Relaxed structures from a DFT study of Al(CH3)Cp adsorbed on Al/Co-terminated CoAl(110)

They can include metastable forms and reference structures, such as a clean host or a free molecule. Learned potentials proposed many of the starting structures, and made any amorphous part.

A slab (Al33C6Co32H8), relaxed in rev-vdW-DF2 with the first 32 atoms held:
79
Lattice="9.8332 0 0 -3.2777 9.2708 0 0 0 22.5" pbc="T T F"
Al 0 0 6
Co 2.458 0 6
Al 4.917 0 6
Co 7.375 0 6
Co -0.819 2.318 6
Al 1.639 2.318 6
Co 4.097 2.318 6
Al 6.555 2.318 6
Al -1.639 4.635 6
Co 0.819 4.635 6
Al 3.278 4.635 6
Co 5.736 4.635 6
Co -2.458 6.953 6
Al 0 6.953 6
Co 2.458 6.953 6
Al 4.917 6.953 6
Co 0.819 1.159 8.007
Al 3.278 1.159 8.007
Co 5.736 1.159 8.007
Al 8.194 1.159 8.007
Al 0 3.477 8.007
Co 2.458 3.477 8.007
Al 4.917 3.477 8.007
Co 7.375 3.477 8.007
Co -0.819 5.794 8.007
Al 1.639 5.794 8.007
Co 4.097 5.794 8.007
Al 6.555 5.794 8.007
Al -1.639 8.112 8.007
Co 0.819 8.112 8.007
Al 3.278 8.112 8.007
Co 5.736 8.112 8.007
Co 2.463 0.003 9.992
Al 4.916 0.001 10.041
Co 7.361 0.004 10.016
Al 1.638 2.317 9.99
Co 4.113 2.311 10.022
Co 9.005 2.329 10.016
Co 0.813 4.64 9.978
Al 3.269 4.641 10.017
Co 5.747 4.622 10.022
Al 8.193 4.635 10.042
Co 7.374 6.948 9.992
Al -0.008 6.958 9.997
Co 2.452 6.957 9.978
Al 4.917 6.954 9.991
Al -3.268 9.264 10.021
Al 6.562 2.313 10.055
Co 0.854 1.197 11.929
Co 2.431 3.474 11.942
Co -0.809 5.843 11.934
Co 4.09 5.821 11.942
Co 0.777 8.086 11.934
Co 5.711 8.067 11.929
Al 8.254 1.117 12.052
Al 3.284 1.176 12.116
Co 5.761 1.159 12.086
Al 0.02 3.512 12.101
Al 4.91 3.481 12.078
Co 7.382 3.452 12.088
Al 1.629 5.801 12.081
Al 6.541 5.782 12.116
Al -1.67 8.134 12.135
Al 3.251 8.081 12.1
Al 3.465 4.502 13.913
C 6.676 1.312 13.954
C 5.296 1.744 14.02
C 7.54 2.534 13.955
C 6.673 3.691 14.021
C 5.25 3.237 14.282
H 7.019 0.4 14.452
H 4.557 1.112 14.521
H 8.515 2.514 14.453
H 7.022 4.598 14.524
H 4.982 3.426 15.342
H 1.905 5.623 15.628
C 2.792 4.975 15.702
H 2.506 4.076 16.272
H 3.554 5.516 16.287

A slab (Al33C6Co32H8), relaxed in rev-vdW-DF2 with the first 32 atoms held:
79
Lattice="9.8332 0 0 -3.2777 9.2708 0 0 0 22.5" pbc="T T F"
Al 0 0 6
Co 2.458 0 6
Al 4.917 0 6
Co 7.375 0 6
Co -0.819 2.318 6
Al 1.639 2.318 6
Co 4.097 2.318 6
Al 6.555 2.318 6
Al -1.639 4.635 6
Co 0.819 4.635 6
Al 3.278 4.635 6
Co 5.736 4.635 6
Co -2.458 6.953 6
Al 0 6.953 6
Co 2.458 6.953 6
Al 4.917 6.953 6
Co 0.819 1.159 8.007
Al 3.278 1.159 8.007
Co 5.736 1.159 8.007
Al 8.194 1.159 8.007
Al 0 3.477 8.007
Co 2.458 3.477 8.007
Al 4.917 3.477 8.007
Co 7.375 3.477 8.007
Co -0.819 5.794 8.007
Al 1.639 5.794 8.007
Co 4.097 5.794 8.007
Al 6.555 5.794 8.007
Al -1.639 8.112 8.007
Co 0.819 8.112 8.007
Al 3.278 8.112 8.007
Co 5.736 8.112 8.007
Co 2.455 0.005 9.986
Al 4.912 0.01 10.006
Co -0.812 2.313 9.994
Al 1.634 2.307 9.994
Co 4.088 2.33 9.987
Al 6.562 2.318 9.999
Al -1.628 4.629 10.008
Co 0.834 4.625 9.986
Al 3.287 4.65 10.046
Co 5.72 4.651 10.014
Co 2.476 6.949 10.017
Al -0.005 6.953 9.993
Co 7.35 6.961 10.001
Co 4.114 9.249 10.019
Al 6.554 9.263 10.044
Al 4.909 6.948 10.083
Co 0.851 1.185 11.936
Co 5.754 1.169 11.907
Co 2.446 3.452 11.94
Co 7.391 3.466 11.936
Co -0.815 5.806 11.913
Co 0.804 8.116 11.916
Al 1.585 5.807 12.047
Al 3.309 1.171 12.147
Al 8.201 1.167 12.082
Al 4.955 3.44 12.069
Al 6.621 5.767 12.068
Al -1.607 8.118 12.068
Co 5.741 8.079 12.112
Al 3.212 8.153 12.125
Al 0.006 3.498 12.157
Co 4.082 5.787 12.235
Al 3.017 4.299 13.938
C 5.707 7.079 13.961
C 5.488 8.502 14.152
C 4.427 6.359 14.26
H 6.639 6.616 14.317
H 6.278 9.177 14.487
C 4.112 8.653 14.63
C 3.497 7.428 14.688
H 6.921 0.337 14.87
H 4.585 5.57 15.016
H 2.459 7.264 14.982
C 2.766 4.054 15.869
H 1.958 3.325 16.037
H 3.678 3.655 16.344
H 2.502 4.987 16.39
